Relaxed surfaces of GeSe (R-3m)

Miller indices refer to the conventional cell with roughly a = 3.8 Å, c = 23.8 Å. A slab's termination, or an adsorbate's site, needn't be the most stable one. Unless it was free, the lattice is the bulk crystal's, which may come from another functional.

A (0001) slab (4 Ge and 4 Se atoms), relaxed in r2SCAN+D4:
8
Lattice="3.7518 0 0 -1.8759 3.2492 0 0 0 26.4098" pbc="T T F"
Se 0 0 6.964
Ge 1.876 1.083 8.298
Ge 0 2.166 10.232
Se 0 0 11.569
Se 0 2.166 14.84
Ge 0 0 16.178
Ge 1.876 1.083 18.112
Se 0 2.166 19.446
